Relaxed structures: NiAl(110) on HfO2(100) (polar orthorhombic hafnia structure)

The metal film is strained to fit the substrate, and the learned potential PET-MAD placed it. DFT then relaxed the substrate's upper half and the film's two nearest planes, with the rest of the film rigid.

The substrate's slab alone (32 Hf and 64 O atoms), relaxed in r2SCAN+rVV10:
96
Lattice="5.0179 0 0 0 20.1794 0 0 0 29.0631" pbc="T T F"
O 0.029 1.264 5.5
O 0.029 6.309 5.5
O 0.029 11.354 5.5
O 0.029 16.399 5.5
O 2.472 3.974 5.725
O 2.472 9.019 5.725
O 2.472 14.063 5.725
O 2.472 19.108 5.725
Hf 1.206 2.541 6.446
Hf 1.206 7.586 6.446
Hf 1.206 12.631 6.446
Hf 1.206 17.676 6.446
Hf 3.811 0.1 6.627
Hf 3.811 5.145 6.627
Hf 3.811 10.19 6.627
Hf 3.811 15.235 6.627
O 2.745 1.667 7.285
O 2.745 6.712 7.285
O 2.745 11.757 7.285
O 2.745 16.802 7.285
O 0.121 3.818 7.59
O 0.121 8.863 7.59
O 0.121 13.908 7.59
O 0.121 18.953 7.59
O 0.131 1.307 8.073
O 0.131 6.352 8.073
O 0.131 11.396 8.073
O 0.131 16.441 8.073
O 2.789 4.288 8.456
O 2.789 9.333 8.456
O 2.789 14.378 8.456
O 2.789 19.423 8.456
Hf 3.814 2.564 9.026
Hf 3.814 7.609 9.026
Hf 3.814 12.653 9.026
Hf 3.814 17.698 9.026
Hf 1.154 0.035 9.335
Hf 1.154 5.08 9.335
Hf 1.154 10.125 9.335
Hf 1.154 15.17 9.335
O 2.147 1.829 9.875
O 2.147 6.874 9.875
O 2.147 11.919 9.875
O 2.147 16.964 9.875
O 4.814 3.781 10.414
O 4.814 8.826 10.414
O 4.814 13.871 10.414
O 4.814 18.916 10.414
O 4.814 1.259 10.576
O 4.814 6.303 10.576
O 4.814 11.348 10.576
O 4.814 16.393 10.576
O 2.162 4.322 11.085
O 2.162 9.367 11.085
O 2.162 14.412 11.085
O 2.162 19.457 11.085
Hf 1.156 2.553 11.652
Hf 1.156 7.598 11.652
Hf 1.156 12.642 11.652
Hf 1.156 17.687 11.652
Hf 3.812 0.032 11.956
Hf 3.812 5.077 11.956
Hf 3.812 10.121 11.956
Hf 3.812 15.166 11.956
O 2.783 1.749 12.531
O 2.783 6.794 12.531
O 2.783 11.838 12.531
O 2.783 16.883 12.531
O 0.133 3.827 12.91
O 0.133 8.872 12.91
O 0.133 13.917 12.91
O 0.133 18.962 12.91
O 0.118 1.291 13.398
O 0.118 6.336 13.398
O 0.118 11.381 13.398
O 0.118 16.426 13.398
O 2.741 4.177 13.69
O 2.741 9.222 13.69
O 2.741 14.267 13.69
O 2.741 19.312 13.69
Hf 3.81 2.615 14.357
Hf 3.81 7.66 14.357
Hf 3.81 12.704 14.357
Hf 3.81 17.749 14.357
Hf 1.206 0.012 14.536
Hf 1.206 5.057 14.536
Hf 1.206 10.101 14.536
Hf 1.206 15.146 14.536
O 2.475 1.442 15.259
O 2.475 6.487 15.259
O 2.475 11.532 15.259
O 2.475 16.576 15.259
O 0.027 3.782 15.482
O 0.027 8.827 15.482
O 0.027 13.872 15.482
O 0.027 18.917 15.482

The strained film alone (36 Al and 36 Ni atoms), relaxed in r2SCAN+rVV10:
72
Lattice="5.0179 0 0 0 20.1794 0 0 0 29.0631" pbc="T T F"
Al 0.579 1.016 17.646
Al 3.924 3.258 17.646
Al 2.252 5.5 17.646
Al 0.579 7.742 17.646
Al 3.924 9.985 17.646
Al 2.252 12.227 17.646
Al 0.579 14.469 17.646
Al 3.924 16.711 17.646
Al 2.252 18.953 17.646
Ni 3.088 1.016 17.844
Ni 1.415 3.258 17.844
Ni 4.761 5.5 17.844
Ni 3.088 7.742 17.844
Ni 1.415 9.985 17.844
Ni 4.761 12.227 17.844
Ni 3.088 14.469 17.844
Ni 1.415 16.711 17.844
Ni 4.761 18.953 17.844
Al 2.251 2.137 19.773
Ni 4.76 2.137 19.794
Al 0.579 4.379 19.773
Ni 3.088 4.379 19.794
Ni 1.415 6.621 19.794
Al 3.924 6.621 19.773
Al 2.251 8.863 19.773
Ni 4.76 8.863 19.794
Al 0.579 11.105 19.773
Ni 3.088 11.105 19.794
Ni 1.415 13.348 19.794
Al 3.924 13.348 19.773
Al 2.251 15.59 19.773
Ni 4.76 15.59 19.795
Al 0.579 17.832 19.773
Ni 3.088 17.832 19.794
Ni 1.415 20.074 19.795
Al 3.924 20.074 19.773
Al 0.579 1.016 21.811
Ni 3.088 1.016 21.811
Ni 1.415 3.258 21.811
Al 3.924 3.258 21.811
Al 2.252 5.5 21.811
Ni 4.761 5.5 21.811
Al 0.579 7.742 21.811
Ni 3.088 7.742 21.811
Ni 1.415 9.985 21.811
Al 3.924 9.985 21.811
Al 2.252 12.227 21.811
Ni 4.761 12.227 21.811
Al 0.579 14.469 21.811
Ni 3.088 14.469 21.811
Ni 1.415 16.711 21.811
Al 3.924 16.711 21.811
Al 2.252 18.953 21.811
Ni 4.761 18.953 21.811
Al 2.252 2.137 23.831
Ni 4.761 2.137 23.831
Al 0.579 4.379 23.831
Ni 3.088 4.379 23.831
Ni 1.415 6.621 23.831
Al 3.924 6.621 23.831
Al 2.252 8.864 23.831
Ni 4.761 8.864 23.831
Al 0.579 11.106 23.831
Ni 3.088 11.106 23.831
Ni 1.415 13.348 23.831
Al 3.924 13.348 23.831
Al 2.252 15.59 23.831
Ni 4.761 15.59 23.831
Al 0.579 17.832 23.831
Ni 3.088 17.832 23.831
Ni 1.415 20.074 23.831
Al 3.924 20.074 23.831
